Relaxed structures from a DFT study of one CO2 molecule on free-standing monolayer h-BN with a six-atom hole (one ring) whose 6 rim atoms each carry one H

They can include metastable forms, forms that only their symmetry keeps from distorting, and reference structures, such as a clean host or a free molecule. Many lattices were held, and may come from another functional. Learned potentials proposed many of the starting structures, and made any amorphous part.

A sheet (33 B, 1 C, 6 H, 33 N and 2 O atoms), relaxed in r2SCAN+rVV10:
75
Lattice="14.9898 0 0 -7.4949 12.9816 0 0 0 14" pbc="T T F"
H 1.564 0.882 5.277
B 2.584 1.477 5.465
H 0.048 1.959 5.496
N 2.557 2.903 5.549
N 3.802 0.746 5.595
N 0.05 2.964 5.556
B -1.201 3.632 5.649
B 1.302 3.636 5.566
N 1.303 5.074 5.642
N 6.298 0.741 5.725
H 13.55 0.876 5.729
B 5.054 1.464 5.67
B 12.515 1.474 5.75
N 5.05 2.905 5.684
N 12.535 2.901 5.71
B 3.804 3.629 5.651
B 6.298 3.626 5.743
N -1.203 5.073 5.693
N 3.799 5.067 5.708
B -2.449 5.79 5.74
B 0.05 5.79 5.689
B 2.549 5.791 5.703
N 0.05 7.231 5.736
B -2.447 10.114 5.745
N -4.896 11.53 5.719
N -2.441 11.557 5.708
H -5.767 12.035 5.725
B -3.691 12.276 5.665
B -1.197 12.278 5.729
N 8.792 0.741 5.79
N 11.291 0.746 5.814
B 7.545 1.461 5.761
B 10.037 1.463 5.795
N 7.545 2.904 5.765
N 10.041 2.905 5.778
B 8.792 3.626 5.78
B 11.287 3.628 5.751
N 6.296 5.066 5.774
N 8.793 5.066 5.79
N 11.29 5.068 5.758
B 5.047 5.787 5.768
B 7.545 5.785 5.8
B 10.042 5.788 5.784
N -2.448 7.23 5.76
N 2.548 7.229 5.761
N 5.046 7.226 5.815
N 7.545 7.227 5.83
N 10.043 7.228 5.796
B 3.795 7.948 5.81
B 6.294 7.944 5.847
B 8.794 7.945 5.822
B -3.696 7.95 5.778
B -1.199 7.952 5.753
B 1.298 7.951 5.762
N -3.694 9.389 5.768
N -1.198 9.393 5.759
N 1.297 9.392 5.79
N 3.792 9.386 5.849
N 8.79 9.389 5.832
B -4.942 10.113 5.777
B 0.049 10.114 5.771
B 2.545 10.113 5.826
N 0.049 11.557 5.766
N 2.54 11.557 5.83
B 1.296 12.278 5.794
N 6.299 9.387 5.891
B 5.039 10.11 5.896
B 7.544 10.083 5.883
H 7.546 11.279 5.916
N 4.992 11.527 5.931
B 3.79 12.275 5.861
H 5.864 12.029 5.964
O 0.647 1 8.098
C 0.87 2.107 8.404
O 1.098 3.207 8.723

A sheet (33 B, 1 C, 6 H, 33 N and 2 O atoms), relaxed in r2SCAN+rVV10:
75
Lattice="14.9898 0 0 -7.4949 12.9816 0 0 0 14" pbc="T T F"
H 1.474 0.892 5.496
N 3.728 0.73 5.725
B 2.502 1.469 5.691
N -4.97 11.498 5.746
H -5.83 12.014 5.653
B 4.978 1.45 5.837
B -3.762 12.26 5.756
N 6.223 0.727 5.894
N 2.484 2.889 5.85
N 4.977 2.892 5.891
B 3.73 3.615 5.908
B -2.516 10.1 5.927
N -2.515 11.542 5.858
B -1.27 12.265 5.902
N 8.715 0.728 6.029
B 7.47 1.449 5.968
N 7.471 2.892 5.985
B 1.229 3.613 5.959
B 6.224 3.613 5.965
B 8.718 3.613 6.034
N -1.273 5.055 6.033
N 1.232 5.059 5.971
N 3.73 5.056 5.98
N 6.225 5.056 6.027
B -2.519 5.773 6.04
B -0.021 5.773 6.006
B 2.478 5.777 5.99
B 4.976 5.777 6.037
N -2.519 7.215 6.021
N -0.021 7.217 6.004
N 2.478 7.218 6.036
B -3.764 7.934 6.033
B -1.269 7.937 5.997
B 1.227 7.938 6.023
N -3.765 9.374 5.989
N -1.27 9.379 5.961
N 1.226 9.379 6.032
B -5.009 10.096 5.991
B -0.022 10.101 5.983
N -0.026 11.543 5.968
B 1.219 12.265 6.032
B 9.96 1.451 6.086
H -0.007 1.938 6.142
N -0.016 2.943 6.067
N 9.966 2.892 6.067
N 12.462 2.886 6.119
B -1.267 3.611 6.079
B 11.215 3.613 6.083
N 8.72 5.055 6.055
N 11.218 5.054 6.057
B 7.472 5.774 6.077
B 9.971 5.772 6.058
N 4.978 7.22 6.112
N 9.972 7.216 6.064
B 3.723 7.938 6.11
B 8.728 7.929 6.147
B 2.472 10.101 6.107
N 2.46 11.543 6.109
N 11.21 0.733 6.162
H 13.471 0.861 6.205
B 12.439 1.46 6.168
N 7.475 7.218 6.158
B 6.223 7.937 6.202
N 3.721 9.375 6.178
N 8.734 9.379 6.242
B 3.706 12.263 6.201
B 4.961 10.102 6.312
N 4.903 11.517 6.33
N 6.229 9.378 6.372
H 5.764 12.025 6.45
B 7.494 10.022 6.542
O 7.499 11.352 7.033
C -6.645 11.845 7.968
O 0.925 0.041 8.199
H -6.08 11.066 8.504

A sheet (33 B, 1 C, 6 H, 33 N and 2 O atoms), relaxed in r2SCAN+rVV10:
75
Lattice="14.9898 0 0 -7.4949 12.9816 0 0 0 14" pbc="T T F"
H 13.567 0.92 5.308
H 5.882 12.052 5.316
H 7.576 11.298 5.439
N 5.013 11.549 5.402
N 11.311 0.772 5.497
B 12.535 1.506 5.458
B 5.061 10.132 5.505
B 7.571 10.106 5.542
B 3.809 12.3 5.477
B 10.059 1.489 5.601
N 10.063 2.929 5.642
N 12.557 2.927 5.589
B 11.309 3.653 5.638
B 6.317 7.969 5.64
N 3.816 9.412 5.59
N 6.323 9.412 5.551
B 2.569 10.138 5.61
N 2.563 11.582 5.572
B 1.319 12.303 5.643
N 8.815 0.766 5.655
B 7.568 1.486 5.719
N 7.568 2.929 5.728
N 0.07 2.985 5.747
B 8.814 3.65 5.694
B -1.177 3.655 5.669
N -1.18 5.098 5.688
N 6.319 5.091 5.737
N 8.816 5.091 5.705
N 11.313 5.092 5.68
B -2.427 5.815 5.686
B 0.072 5.815 5.719
B 2.572 5.815 5.746
B 5.07 5.813 5.732
B 7.567 5.81 5.709
B 10.065 5.812 5.695
N -2.425 7.255 5.701
N 0.073 7.257 5.713
N 2.571 7.256 5.708
N 5.069 7.253 5.68
N 7.567 7.252 5.677
N 10.066 7.252 5.7
B -3.673 7.974 5.705
B -1.176 7.977 5.71
B 1.321 7.977 5.7
B 3.818 7.974 5.662
B 8.817 7.969 5.678
N -3.671 9.412 5.723
N -1.175 9.418 5.72
N 1.321 9.418 5.673
N 8.812 9.413 5.654
B -4.919 10.136 5.726
B -2.424 10.138 5.741
B 0.073 10.139 5.698
N 0.073 11.582 5.7
B -1.174 12.303 5.749
N 3.824 0.77 5.838
N 6.322 0.765 5.763
B 5.076 1.488 5.802
H 0.069 1.979 5.767
N 2.578 2.927 5.824
N 5.072 2.93 5.795
B 1.321 3.655 5.78
B 3.826 3.653 5.799
B 6.321 3.65 5.757
N 1.325 5.097 5.752
N 3.822 5.093 5.766
N -4.874 11.55 5.807
N -2.418 11.581 5.774
H -5.745 12.053 5.832
B -3.669 12.299 5.812
H 1.564 0.904 5.894
B 2.599 1.501 5.855
O 6.728 12.687 7.916
C 5.859 12.001 8.295
O 4.998 11.32 8.692

A sheet (33 B, 1 C, 6 H, 33 N and 2 O atoms), relaxed in r2SCAN+rVV10:
75
Lattice="14.9898 0 0 -7.4949 12.9816 0 0 0 14" pbc="T T F"
H 13.464 0.82 5.312
B 12.445 1.415 5.509
H -0.019 1.896 5.517
N 11.226 0.684 5.634
N 12.471 2.841 5.589
N -0.012 2.9 5.601
B -1.265 3.57 5.618
N 8.731 0.678 5.747
H 1.48 0.817 5.718
B 2.518 1.416 5.728
B 9.975 1.401 5.699
N 2.495 2.84 5.688
N 9.978 2.842 5.706
B 1.24 3.568 5.666
B 3.743 3.566 5.736
B 11.224 3.566 5.68
N -1.264 5.01 5.696
N 1.241 5.009 5.717
N 11.229 5.005 5.734
B -2.511 5.727 5.736
B -0.012 5.727 5.726
N 2.479 11.494 5.738
B 3.73 12.214 5.706
N 3.739 0.683 5.779
N 6.237 0.678 5.785
B 4.993 1.401 5.776
B 7.484 1.399 5.768
N 4.988 2.842 5.762
N 7.484 2.841 5.769
B 6.237 3.563 5.774
B 8.731 3.563 5.752
N 3.738 5.005 5.755
N 6.235 5.004 5.786
N 8.732 5.003 5.778
B 2.488 5.727 5.752
B 4.986 5.725 5.783
B 7.484 5.723 5.797
B 9.981 5.724 5.776
N -2.509 7.167 5.78
N -0.011 7.168 5.766
N 2.487 7.167 5.777
N 4.985 7.165 5.802
N 7.484 7.164 5.822
N 9.982 7.164 5.812
B -3.757 7.885 5.811
B -1.26 7.888 5.783
B 1.238 7.889 5.777
B 3.735 7.888 5.791
B 6.234 7.882 5.821
B 8.733 7.881 5.832
N -3.754 9.324 5.835
N -1.259 9.329 5.801
N 1.237 9.33 5.783
N 3.733 9.326 5.788
N 6.239 9.327 5.833
B -2.507 10.05 5.82
B -0.011 10.051 5.788
B 2.485 10.052 5.771
B 4.98 10.052 5.799
N -2.502 11.494 5.816
N -0.011 11.494 5.781
N 4.934 11.469 5.764
H 5.804 11.975 5.783
B -3.752 12.213 5.821
B -1.257 12.215 5.794
B 1.235 12.215 5.752
N 8.729 9.325 5.857
B -5.001 10.047 5.855
B 7.484 10.021 5.855
H 7.484 11.217 5.871
N -4.956 11.465 5.863
H -5.83 11.964 5.859
O 14.472 0.468 7.946
C 0.384 1.117 8.313
O 1.286 1.757 8.688
